Relaxed point defects in BaZn2O3 (Immm)

Each is one defect in a periodic cell, named by the atoms that it adds and removes. Nearby atoms may have rearranged, and its site needn't be the most stable one. Unless it was free, the lattice is the bulk crystal's, which may come from another functional.

One interstitial Li atom (Ba9LiO27Zn18, charge +1), relaxed in r2SCAN:
55
Lattice="5.2958 6.4664 5.234 -5.2958 6.4664 5.234 5.2958 -6.4664 5.234" pbc="T T T"
Zn 1.766 2.143 1.95
Zn -1.725 2.167 1.995
O 1.766 0.001 2.256
O 0.023 2.138 3.009
O 3.571 -4.279 5.238
Ba 5.306 -2.167 5.249
O 3.568 -0.056 5.237
Ba 1.766 1.833 5.173
O 0.129 4.301 5.281
O 3.404 4.3 5.282
Li 1.766 4.291 6.086
Zn 3.571 -0.042 7.227
Zn 7.062 -0.01 7.184
Zn 7.061 4.295 7.205
Zn -0.04 8.633 7.228
Zn -0.16 4.302 7.262
Zn 3.691 4.302 7.262
O 7.062 -2.166 7.447
O 3.567 -2.169 7.545
O -0.018 2.149 7.461
O 3.55 2.148 7.46
O 7.061 2.131 7.494
O -0.023 6.451 7.462
O 3.553 6.452 7.463
O 1.766 4.302 8.032
O 1.765 -0.009 8.157
O 5.316 -0.005 8.243
O -1.787 8.606 8.244
O 1.765 8.603 8.159
O -1.822 4.299 8.271
O 5.353 4.298 8.272
Zn 1.766 2.151 8.444
Zn 1.765 6.446 8.445
Zn 5.353 -2.169 8.531
Zn -1.753 2.149 8.477
Zn 5.284 2.148 8.477
Zn -1.758 6.449 8.477
Zn 5.289 6.448 8.476
Ba 0.004 -0.004 10.444
Ba 3.526 -0.004 10.443
Ba 7.062 0.292 10.409
O 1.765 2.141 10.43
O 1.766 6.459 10.431
Ba 0.002 8.601 10.445
Ba 3.528 8.602 10.446
O 5.258 2.187 10.471
Ba 3.52 4.299 10.484
Ba 7.063 4.297 10.504
O 5.258 6.41 10.47
O 1.765 10.763 10.471
Zn 5.256 6.425 12.461
O 5.262 4.297 12.779
O 3.511 6.461 13.476
Zn 7.062 4.295 13.725
Zn 3.474 4.299 13.765
